Relaxed structures from a DFT study of these cases:
- a Ga vacancy with added 3 H near the interface of amorphous Al2O3 on amorphous InGaZnO4
- a Ga vacancy near the interface of amorphous Al2O3 on amorphous InGaZnO4

They can include metastable forms and reference structures, such as a clean host or a free molecule. Learned potentials proposed many of the starting structures, and made any amorphous part.

A periodic cell (Al52Ga19In20O158Zn20, charge +3), relaxed in r2SCAN:
269
Lattice="11 0 0 0 11 0 0 0 25.6374" pbc="T T T"
O 7.582 9.484 0.228
Ga 8.311 3.738 0.298
O 0.287 9.922 0.257
In 2.596 3.94 0.509
O 5.71 7.185 0.647
Zn 6.964 0.259 0.655
Zn 3.571 0.511 0.671
In 9.42 9.083 1.036
Ga 5.717 5.301 1.056
O 9.006 5.303 1.077
In 3.596 7.501 1.072
O 1.41 7.715 1.149
O 5.881 3.229 1.164
In 10.972 6.139 1.154
O 3.866 5.369 1.363
O 3.144 2.175 1.649
O 9.102 2.627 1.58
Zn 10.994 2.9 1.625
O 3.354 9.814 1.631
O 0.462 0.983 1.756
Zn 1.479 9.633 1.835
O 0.961 4.457 2.175
O 5.842 0.255 2.355
Ga 5.771 2.092 2.529
O 9.648 7.539 2.525
O 8.815 10.599 2.455
O 6.43 5.557 2.847
Zn 8.476 5.804 2.909
Ga 10.388 0.308 3.059
O 4.339 7.691 3.086
Ga 2.858 1.976 3.427
Zn 8.843 2.859 3.46
O 0.402 9.724 3.487
In 4.299 9.87 3.503
O 1.032 6.695 3.724
O 7.146 2.089 3.786
O 4.603 2.68 3.877
Zn 4.98 4.691 3.88
Ga 1.335 4.853 3.956
Ga 10.727 7.982 3.959
In 7.396 10.893 4.081
O 9.422 4.513 4.199
Zn 2.863 7.107 4.172
O 2.96 0.365 4.28
In 6.082 7.309 4.263
O 1.683 2.988 4.367
O 10.114 1.448 4.482
O 6.037 9.378 4.514
O 3.226 5.192 4.56
O 7.988 6.883 4.961
Zn 1.593 10.138 5.003
O 2.956 8.793 5.098
Ga 5.804 2.411 5.401
O 6.216 4.226 5.463
O 8.754 10.016 5.473
Zn 0.131 2.912 5.609
O 10.715 8.152 5.776
O 6.699 0.918 5.918
O 0.862 4.85 5.883
In 8.351 4.971 5.882
O 5.184 6.787 6.147
In 2.811 3.964 6.281
In 9.803 0.486 6.439
O 4.222 2.311 6.557
In 8.71 8.193 6.563
Zn 0.348 6.508 6.657
O 0.871 10.709 6.727
Zn 2.78 0.847 6.944
In 3.883 8.201 6.85
O 9.793 2.558 7.037
O 1.566 2.466 7.138
Zn 5.764 5.245 7.196
O 9.468 6.258 7.291
O 4.261 10.309 7.257
In 6.418 10.746 7.548
O 1.774 7.608 7.582
O 7.509 4.389 7.726
O 7.076 8.767 7.788
Ga 0.824 9.214 7.841
O 4.051 4.49 7.983
O 8.466 0.353 8.111
In 8.114 2.497 8.443
Ga 4.436 2.521 8.466
O 6.114 1.736 8.617
In 0.28 2.956 8.729
O 10.166 8.995 8.652
Zn 8.722 5.468 8.923
O 4.203 8.171 8.949
O 3.331 1.045 9.017
Ga 3.897 10.11 9.118
O 2.002 9.669 9.307
O 6.039 5.81 9.491
In 6.287 7.956 9.506
O 10.982 1.082 9.575
O 9.484 3.762 9.613
Zn 2.249 7.55 9.557
Ga 4.371 5.115 9.745
In 9.396 10.849 9.928
Zn 1.684 0.443 10.039
O 1.725 3.832 9.97
O 5.602 10.263 9.989
O 8.424 7.007 10.116
Ga 10.055 7.885 10.221
O 4.527 3.3 10.261
O 0.547 6.852 10.368
Zn 6.159 1.26 10.53
O 8.1 1.465 10.543
O 3.265 6.247 10.714
Ga 2.935 2.92 11.134
O 9.852 9.385 11.34
Zn 7.173 5.987 11.379
In 1.155 5.189 11.528
In 9.095 2.885 11.645
O 5.958 7.531 11.563
O 2.261 1.31 11.658
O 3.446 9.208 11.74
Ga 4.175 7.405 11.895
Zn 4.984 10.293 11.937
O 5.315 1.122 12.245
O 10.916 3.463 12.279
O 7.982 4.584 12.296
O 2.822 4.139 12.482
O 10.223 0.799 12.728
Ga 0.974 1.414 12.946
Ga 10.558 9.889 13.029
O 0.682 8.343 13.275
Ga 2.419 9.083 13.303
O 0.501 5.585 13.478
O 3.359 7.306 13.493
Ga 5.991 1.927 13.717
O 7.841 2.215 13.696
O 5.672 9.405 13.841
O 1.393 10.712 13.806
O 5.798 3.77 13.898
Zn 3.952 4.36 13.926
Al 7.658 4.145 13.994
Al 10.998 4.004 14.067
O 6.167 8.117 14.125
O 0.994 2.545 14.318
O 6.588 10.385 14.319
Al 0.582 7.001 14.435
O 9.484 9.972 14.504
In 9.253 1.067 14.828
O 9.351 3.937 14.8
O 7.321 5.66 14.987
O 3.05 9.239 15.078
O 10.102 7.229 15.33
O 4.079 5.714 15.425
Al 3.531 7.497 15.35
O 5.58 7.711 15.407
O 5.346 1.505 15.451
O 1.861 6.761 15.6
O 3.077 3.456 15.739
Al 1.872 10.424 15.654
Al 5.766 5.724 15.934
Al 9.789 8.942 15.88
Al 6.197 0.044 15.972
O 0.62 4.287 16.003
Al 8.606 6.489 15.959
Al 1.323 2.515 16.078
Al 2.324 5.09 16.11
O 7.886 0.343 16.336
O 2.196 1.01 16.258
O 10.474 1.935 16.377
O 8.217 8.232 16.383
O 0.389 9.637 16.357
Al 4.569 2.793 16.466
Al 9.759 3.623 16.652
O 5.733 4.121 16.799
O 5.495 9.752 16.889
Al 6.597 8.3 17.044
O 8.877 5.195 17.148
O 8.063 2.848 17.239
O 3.832 7.666 17.277
O 6.582 6.455 17.41
O 2.663 10.167 17.645
Al 7.274 4.35 17.656
Al 7.926 1.225 17.87
O 4.221 1.96 17.944
O 2.451 5.232 17.852
Al 4.107 9.293 17.878
O 1.497 2.612 18.021
Al 2.574 1.044 18.148
Al 0.9 9.594 18.099
Al 2.681 6.879 18.399
O 10.292 3.547 18.484
O 6.445 0.59 18.602
O 1.336 7.963 18.571
Al 10.879 1.841 18.738
Al 1.126 4.325 18.702
O 10.183 9.132 18.679
O 0.86 0.249 18.822
O 9.333 0.883 18.837
O 6.81 8.544 18.785
O 0.1 5.769 18.925
Al 7.208 6.808 19.206
Al 9.449 5.069 19.278
Al 10.672 7.468 19.338
O 7.475 4.763 19.351
O 8.937 6.841 19.387
Al 5.071 1.533 19.491
O 4.532 9.333 19.634
Al 9.459 10.347 19.723
Al 6.36 9.988 19.84
O 3.302 0.873 19.885
O 3.453 6.74 19.97
O 5.979 2.813 20.449
O 1.895 4.253 20.362
O 5.939 6.399 20.373
O 0.472 1.954 20.471
O 7.962 10.27 20.554
Al 0.982 0.22 20.744
Al 6.139 4.63 20.817
Al 4.84 7.771 20.774
O 2.042 9.759 20.848
O 5.542 0.366 20.866
O 9.792 4.691 20.978
Al 3.734 10.459 20.968
Al 2.956 5.486 21.102
O 0.103 7.478 21.055
O 10.436 10.43 21.131
Al 1.329 3.015 21.519
O 6.202 8.803 21.461
O 4.386 4.582 21.652
Al 6.602 1.663 21.825
Al 1.656 8.188 21.804
Al 0.072 5.783 21.865
O 3.613 8.283 22.018
O 1.842 6.302 22.192
Al 7.593 9.633 22.166
O 8.268 2.346 22.253
O 7.191 4.864 22.307
Al 8.868 4.196 22.415
O 1.02 0.504 22.549
O 2.722 2.466 22.517
O 0.485 4.01 22.664
O 3.873 10.939 22.767
Al 4.159 3.387 22.939
Al 10.618 10.268 22.905
O 6.976 0.117 23.016
O 9.067 9.09 23.005
O 5.62 2.41 23.131
O 9.784 5.934 23.119
Al 2.489 0.869 23.328
O 0.78 8.889 23.297
O 5.031 6.454 23.586
Al 4.15 7.923 23.644
Al 6.587 5.776 23.71
Al 9.286 7.47 23.77
Al 5.349 10.835 23.754
Al 8.722 1.726 23.87
O 10.015 0.54 24.209
O 9.338 3.533 24.205
O 7.586 7.18 24.196
Al 0.121 3.947 24.349
O 5.365 9.133 24.26
O 4.081 3.493 24.704
O 2.84 8.057 24.781
O 2.165 0.524 24.982
Al 5.73 2.651 25.016
Al 1.058 8.404 25.023
O 6.713 4.618 25.091
O 5.211 0.819 25.24
O 7.515 1.957 25.173
O 1.028 5.158 25.226
O 10.287 7.667 25.233
Al 6.566 8.232 25.204
O 0.621 2.584 25.352
Al 0.465 0.752 25.515

A periodic cell (Al52Ga19In20O158Zn20, charge +3), relaxed in r2SCAN:
269
Lattice="11 0 0 0 11 0 0 0 25.6374" pbc="T T T"
O 7.553 9.472 0.221
O 0.262 9.909 0.238
Ga 8.291 3.722 0.295
In 2.568 3.919 0.517
O 5.682 7.173 0.647
Zn 6.954 0.248 0.684
Zn 3.552 0.518 0.675
Ga 5.687 5.286 1.049
In 9.395 9.077 1.015
O 8.98 5.29 1.068
In 10.948 6.123 1.144
In 3.565 7.482 1.077
O 1.387 7.709 1.146
O 5.848 3.217 1.169
O 3.837 5.356 1.351
O 9.078 2.618 1.586
Zn 10.972 2.883 1.628
O 0.427 0.963 1.748
O 3.118 2.156 1.69
O 3.304 9.866 1.692
Zn 1.437 9.632 1.823
O 0.936 4.442 2.175
O 5.815 0.263 2.382
O 8.764 10.607 2.421
Ga 5.747 2.099 2.549
O 9.625 7.527 2.49
O 6.395 5.549 2.835
Zn 8.444 5.795 2.897
Ga 10.336 0.301 3.047
O 4.296 7.701 3.074
Ga 2.848 1.978 3.469
Zn 8.841 2.864 3.469
O 0.356 9.716 3.466
In 4.232 9.873 3.553
O 1.019 6.678 3.717
O 7.131 2.11 3.803
O 4.594 2.67 3.915
Zn 4.963 4.691 3.901
Ga 10.701 7.954 3.922
Ga 1.292 4.84 3.967
In 7.351 10.896 4.074
O 9.428 4.527 4.185
Zn 2.855 7.08 4.194
In 6.053 7.318 4.224
O 1.646 2.984 4.372
O 2.914 0.413 4.465
O 10.09 1.45 4.47
O 3.193 5.166 4.546
O 5.988 9.386 4.525
O 7.965 6.873 4.902
Zn 1.469 10.055 5.039
O 2.908 8.796 5.086
Ga 5.861 2.445 5.426
O 8.751 10.007 5.393
O 6.224 4.271 5.464
Zn 0.166 2.863 5.645
O 10.695 8.135 5.731
O 6.732 0.927 5.947
O 0.852 4.846 5.925
In 8.361 4.98 5.872
O 5.101 6.807 6.065
In 2.811 3.999 6.314
In 9.754 0.473 6.41
In 8.684 8.188 6.479
Zn 2.939 0.87 6.57
O 4.295 2.367 6.591
Zn 0.342 6.532 6.671
O 0.768 10.696 6.726
In 3.88 8.25 6.842
O 9.851 2.535 7.069
O 1.653 2.402 7.152
Zn 5.774 5.329 7.193
O 4.197 10.389 7.212
O 9.447 6.29 7.285
O 1.756 7.658 7.6
In 6.439 10.769 7.599
O 7.551 4.355 7.7
O 7.078 8.757 7.687
Ga 0.837 9.273 7.902
O 4.013 4.553 7.956
O 8.512 0.352 8.13
In 8.142 2.495 8.471
Ga 4.493 2.578 8.502
O 6.16 1.782 8.656
In 0.309 2.963 8.714
O 10.203 9.028 8.74
Zn 8.682 5.482 8.91
O 4.196 8.251 8.939
Ga 3.937 10.182 9.087
O 6.013 5.969 9.167
O 3.507 1.104 9.274
O 2.029 9.753 9.326
In 6.327 8.035 9.475
O 9.502 3.777 9.63
Zn 2.276 7.599 9.565
Ga 4.407 5.267 9.672
O 5.753 10.253 9.74
O 10.992 1.182 9.764
Zn 1.734 0.574 9.943
In 9.451 10.838 9.947
O 1.74 3.809 10.001
O 8.476 7.01 10.149
O 4.583 3.49 10.228
Ga 10.105 7.892 10.274
O 0.601 6.864 10.412
Zn 6.216 1.036 10.533
O 8.127 1.415 10.58
O 3.335 6.353 10.73
Ga 3.057 2.971 11.116
O 9.885 9.386 11.4
In 1.18 5.18 11.546
O 6.035 7.467 11.523
In 9.124 2.871 11.633
Zn 7.383 6.125 11.561
O 2.353 1.329 11.727
O 3.448 9.336 11.821
Ga 4.266 7.55 11.88
O 5.178 1.473 12.117
Zn 3.939 0.102 12.168
O 10.981 3.36 12.305
O 8.123 4.626 12.338
O 2.83 4.152 12.495
O 10.191 0.801 12.789
Ga 0.911 1.496 12.894
Ga 10.579 9.897 13.085
O 0.654 8.298 13.341
Ga 2.386 8.985 13.344
O 0.431 5.559 13.478
O 3.453 7.313 13.472
O 6.032 9.208 13.529
O 7.806 2.227 13.642
Ga 5.954 2.075 13.651
O 1.405 10.701 13.765
O 5.846 3.911 13.88
Zn 3.997 4.508 13.873
Al 7.722 4.163 14.011
Al 0.026 3.966 14.111
O 5.777 10.526 14.085
O 1.027 2.514 14.348
O 6.671 8.444 14.288
Al 0.544 6.948 14.487
O 9.444 9.959 14.531
In 9.225 1.095 14.828
O 9.375 3.812 14.82
O 7.422 5.664 15.009
O 3.067 9.226 15.083
O 5.315 1.576 15.368
O 4.112 5.711 15.44
O 10.106 7.207 15.432
Al 3.604 7.497 15.358
O 5.62 7.641 15.47
O 1.905 6.738 15.556
Al 1.883 10.419 15.64
Al 6.062 0.034 15.833
O 3.078 3.462 15.752
Al 5.828 5.74 15.897
Al 9.794 8.94 15.92
O 0.627 4.275 16.004
Al 1.363 2.503 16.093
Al 2.345 5.082 16.118
Al 8.597 6.503 16.098
O 7.749 0.332 16.218
O 2.235 0.994 16.25
O 0.405 9.638 16.346
O 10.493 1.888 16.411
Al 4.571 2.817 16.462
O 8.23 8.259 16.462
Al 9.766 3.571 16.678
O 5.754 4.125 16.776
O 5.478 9.768 16.865
Al 6.56 8.285 17.025
O 8.055 2.799 17.237
O 8.91 5.134 17.186
O 3.842 7.655 17.299
O 6.69 6.405 17.407
O 2.668 10.15 17.649
Al 7.278 4.316 17.665
Al 7.878 1.153 17.809
O 4.252 1.94 17.924
O 2.449 5.219 17.859
Al 4.116 9.287 17.888
O 1.515 2.589 18.017
Al 2.591 1.026 18.144
Al 0.913 9.573 18.091
Al 2.689 6.861 18.412
O 10.302 3.506 18.495
O 6.444 0.544 18.632
O 1.338 7.938 18.561
Al 10.865 1.791 18.698
Al 1.126 4.296 18.707
O 10.189 9.102 18.655
O 0.86 0.223 18.814
O 9.311 0.811 18.76
O 6.746 8.511 18.777
O 0.097 5.74 18.923
Al 7.203 6.789 19.204
Al 9.443 5.04 19.269
Al 10.674 7.44 19.327
O 7.474 4.724 19.363
O 8.933 6.823 19.373
Al 5.077 1.51 19.489
O 4.517 9.322 19.647
Al 9.446 10.308 19.701
Al 6.346 9.969 19.842
O 3.313 0.861 19.871
O 3.445 6.718 19.985
O 0.453 1.927 20.449
O 1.887 4.228 20.367
O 5.931 6.374 20.366
O 5.964 2.793 20.454
O 7.957 10.219 20.544
Al 0.961 0.199 20.736
Al 6.133 4.608 20.817
Al 4.833 7.75 20.78
O 2.033 9.75 20.846
O 5.535 0.347 20.882
O 9.781 4.677 20.974
O 0.099 7.46 21.044
Al 3.726 10.451 20.971
Al 2.945 5.461 21.114
O 10.419 10.407 21.115
Al 1.304 2.985 21.512
O 6.19 8.777 21.47
O 4.376 4.561 21.663
Al 6.586 1.647 21.828
Al 1.649 8.172 21.8
Al 0.059 5.765 21.86
O 3.597 8.265 22.021
O 1.827 6.281 22.197
Al 7.58 9.613 22.166
O 8.25 2.331 22.251
O 7.179 4.847 22.31
Al 8.856 4.18 22.411
O 0.997 0.488 22.542
O 2.701 2.443 22.511
O 0.464 3.983 22.66
O 3.857 10.924 22.772
Al 4.138 3.36 22.943
Al 10.6 10.249 22.895
O 6.972 0.101 23.021
O 9.055 9.071 23.003
O 5.601 2.384 23.139
O 9.771 5.916 23.114
Al 2.468 0.848 23.326
O 0.768 8.874 23.288
O 5.014 6.444 23.589
Al 4.134 7.915 23.647
Al 6.567 5.758 23.71
Al 9.268 7.449 23.767
Al 5.339 10.827 23.758
Al 8.695 1.706 23.868
O 9.996 0.527 24.201
O 9.319 3.516 24.205
O 7.569 7.16 24.198
Al 0.102 3.931 24.346
O 5.349 9.122 24.257
O 4.051 3.459 24.71
O 2.827 8.061 24.79
O 2.146 0.515 24.983
Al 5.71 2.632 25.024
Al 1.038 8.392 25.016
O 6.683 4.598 25.09
O 7.496 1.945 25.18
O 1.008 5.144 25.221
O 10.272 7.651 25.224
Al 6.543 8.214 25.201
O 5.198 0.8 25.253
O 0.606 2.574 25.355
Al 0.441 0.741 25.507

A periodic cell (Al52Ga19In20O158Zn20, charge +2, net moment 1 μB), relaxed in r2SCAN:
269
Lattice="11 0 0 0 11 0 0 0 25.6374" pbc="T T T"
O 7.546 9.469 0.227
O 0.254 9.91 0.247
Ga 8.283 3.721 0.299
In 2.56 3.92 0.515
Zn 6.932 0.241 0.679
Zn 3.538 0.522 0.676
O 5.686 7.179 0.661
In 9.388 9.075 1.022
Ga 5.682 5.289 1.052
O 8.973 5.29 1.075
In 10.942 6.124 1.144
In 3.565 7.487 1.075
O 1.382 7.708 1.143
O 5.839 3.215 1.174
O 3.831 5.361 1.341
O 9.067 2.62 1.594
Zn 10.964 2.883 1.631
O 3.104 2.159 1.692
O 3.303 9.867 1.695
O 0.416 0.963 1.751
Zn 1.435 9.628 1.826
O 0.928 4.443 2.176
O 5.818 0.264 2.386
O 8.771 10.594 2.439
O 9.626 7.523 2.498
Ga 5.761 2.099 2.558
O 6.395 5.544 2.841
Zn 8.445 5.788 2.91
Ga 10.342 0.294 3.061
O 4.3 7.7 3.073
Ga 2.852 1.979 3.475
Zn 8.851 2.858 3.483
O 0.364 9.71 3.475
In 4.236 9.871 3.556
O 1.028 6.677 3.712
O 7.14 2.106 3.814
O 4.599 2.667 3.918
Zn 4.975 4.688 3.922
Ga 10.706 7.946 3.929
Ga 1.292 4.838 3.969
In 7.362 10.892 4.09
O 9.427 4.526 4.196
Zn 2.865 7.074 4.197
In 6.062 7.316 4.227
O 1.639 2.982 4.368
O 2.919 0.411 4.465
O 10.093 1.443 4.481
O 3.196 5.158 4.544
O 5.997 9.38 4.516
O 7.969 6.87 4.924
Zn 1.482 10.051 5.047
O 2.917 8.789 5.086
Ga 5.859 2.438 5.439
O 8.759 10.008 5.418
O 6.233 4.262 5.476
Zn 0.173 2.861 5.661
O 10.699 8.124 5.735
O 6.711 0.908 5.945
O 0.856 4.853 5.924
In 8.374 4.976 5.895
O 5.095 6.799 6.054
In 2.814 4.008 6.326
In 9.77 0.472 6.437
In 8.698 8.188 6.512
Zn 2.931 0.872 6.603
O 4.291 2.372 6.597
Zn 0.35 6.532 6.693
O 0.787 10.69 6.735
In 3.883 8.243 6.85
O 1.646 2.413 7.148
O 9.847 2.54 7.075
Zn 5.782 5.338 7.202
O 4.192 10.382 7.208
O 9.457 6.282 7.306
O 1.768 7.654 7.61
In 6.446 10.764 7.614
O 7.555 4.353 7.719
O 7.077 8.746 7.704
Ga 0.849 9.27 7.921
O 4.018 4.569 7.955
O 8.517 0.34 8.143
In 8.152 2.493 8.501
Ga 4.505 2.577 8.507
O 6.167 1.773 8.657
In 0.321 2.975 8.737
O 10.202 9.004 8.721
Zn 8.681 5.481 8.941
O 4.201 8.25 8.941
Ga 3.935 10.183 9.085
O 3.495 1.106 9.246
O 6.018 5.987 9.159
O 2.035 9.746 9.344
In 6.329 8.043 9.509
O 9.516 3.779 9.647
Zn 2.302 7.595 9.593
O -0.001 1.156 9.699
Ga 4.42 5.272 9.678
O 5.746 10.257 9.728
Zn 1.736 0.567 9.966
O 1.771 3.79 10.015
In 9.455 10.838 9.974
O 4.604 3.495 10.214
O 8.496 7.013 10.179
Ga 10.137 7.881 10.275
O 0.625 6.838 10.408
Zn 6.225 1.022 10.562
O 8.133 1.435 10.563
O 3.368 6.351 10.754
Ga 3.106 2.941 11.135
O 9.991 9.391 11.379
In 1.204 5.159 11.572
Zn 7.422 6.155 11.632
O 6.059 7.478 11.561
O 2.354 1.309 11.725
In 9.124 2.859 11.673
Ga 4.296 7.529 11.943
O 3.471 9.314 11.851
O 5.111 1.514 12.084
Zn 3.962 0.07 12.188
O 10.992 3.37 12.309
O 7.239 10.076 12.284
O 8.13 4.622 12.359
O 2.842 4.116 12.506
O 10.204 0.81 12.747
Ga 0.923 1.495 12.9
Ga 10.617 9.91 13.091
O 0.654 8.292 13.365
Ga 2.397 8.951 13.376
O 6.852 9.681 13.392
O 0.444 5.557 13.501
O 3.425 7.286 13.49
O 7.809 2.194 13.611
Ga 5.953 1.977 13.66
O 1.408 10.697 13.768
O 5.843 3.833 13.854
Zn 4.013 4.453 13.89
Al 7.688 4.128 14.02
O 5.91 10.709 14.032
Al 0.017 3.966 14.128
O 0.982 2.489 14.37
Al 0.546 6.947 14.525
O 9.48 10.004 14.53
In 9.238 1.126 14.841
O 9.362 3.759 14.818
O 7.405 5.616 15.016
O 3.079 9.23 15.098
O 5.273 1.599 15.409
O 4.052 5.649 15.427
O 10.079 7.208 15.433
Al 3.696 7.496 15.39
O 5.564 7.573 15.509
O 1.905 6.765 15.592
Al 1.88 10.404 15.654
Al 6.055 0.064 15.826
O 3.03 3.437 15.788
Al 5.782 5.807 15.886
Al 9.771 8.944 15.901
O 0.605 4.279 16.003
Al 1.358 2.508 16.111
Al 2.344 5.096 16.116
Al 8.543 6.518 16.099
O 7.744 0.367 16.221
O 2.203 0.982 16.269
O 0.393 9.624 16.349
O 8.178 8.299 16.384
O 10.485 1.892 16.462
Al 4.548 2.847 16.491
Al 9.758 3.588 16.687
O 5.712 4.164 16.791
O 5.424 9.805 16.829
Al 6.481 8.283 16.895
O 8.033 2.842 17.229
O 8.945 5.157 17.184
O 6.775 6.365 17.401
O 3.79 7.654 17.356
Al 7.262 4.386 17.634
O 2.643 10.15 17.674
Al 7.856 1.195 17.804
O 2.411 5.22 17.869
Al 4.098 9.284 17.882
O 4.221 1.96 17.95
O 1.498 2.588 18.036
Al 0.886 9.572 18.093
Al 2.571 1.027 18.151
Al 2.637 6.865 18.424
O 10.293 3.52 18.509
O 6.424 0.564 18.628
O 1.294 7.948 18.601
Al 10.844 1.798 18.679
Al 1.101 4.298 18.721
O 6.682 8.522 18.692
O 10.154 9.111 18.655
O 0.824 0.22 18.824
O 9.277 0.841 18.773
O 0.082 5.748 18.98
Al 7.183 6.835 19.163
Al 9.414 5.046 19.27
Al 10.64 7.454 19.347
O 7.474 4.704 19.362
O 8.906 6.838 19.389
Al 5.056 1.519 19.493
O 4.495 9.333 19.65
Al 9.428 10.33 19.689
Al 6.325 9.972 19.794
O 3.285 0.864 19.889
O 3.411 6.72 19.997
O 5.914 6.379 20.326
O 1.879 4.221 20.377
O 0.431 1.93 20.451
O 5.941 2.797 20.468
O 7.932 10.195 20.515
Al 0.939 0.205 20.733
Al 6.141 4.619 20.788
Al 4.808 7.75 20.756
O 5.523 0.345 20.878
O 2.012 9.753 20.863
O 9.755 4.683 20.983
Al 3.708 10.451 20.968
Al 2.928 5.459 21.12
O 0.061 7.477 21.071
O 10.389 10.423 21.118
Al 1.29 2.98 21.512
O 6.175 8.759 21.455
O 4.369 4.574 21.673
Al 6.569 1.647 21.821
Al 1.629 8.171 21.8
Al 0.035 5.767 21.852
O 3.584 8.259 22.021
Al 7.561 9.604 22.141
O 1.801 6.281 22.197
O 8.233 2.331 22.256
O 7.162 4.853 22.307
Al 8.836 4.177 22.412
O 0.977 0.493 22.547
O 2.69 2.443 22.517
O 0.447 3.975 22.66
O 3.844 10.921 22.774
Al 4.132 3.36 22.938
Al 10.581 10.25 22.891
O 6.964 0.094 23.011
O 9.034 9.07 22.998
O 5.588 2.374 23.145
O 9.763 5.91 23.13
Al 2.454 0.847 23.323
O 0.753 8.881 23.296
O 5.002 6.448 23.624
Al 4.125 7.921 23.643
Al 6.554 5.757 23.71
Al 9.259 7.451 23.763
Al 5.33 10.83 23.75
Al 8.679 1.701 23.869
O 9.979 0.523 24.209
O 9.303 3.512 24.211
O 7.561 7.157 24.2
Al 0.086 3.933 24.343
O 5.343 9.125 24.257
O 4.043 3.458 24.71
O 2.821 8.073 24.791
O 2.134 0.518 24.984
Al 5.698 2.629 25.027
Al 1.029 8.397 25.017
O 6.676 4.597 25.094
O 7.483 1.939 25.184
O 0.999 5.142 25.222
O 10.26 7.655 25.226
Al 6.535 8.213 25.198
O 5.186 0.795 25.254
O 0.589 2.574 25.356
Al 0.428 0.741 25.508
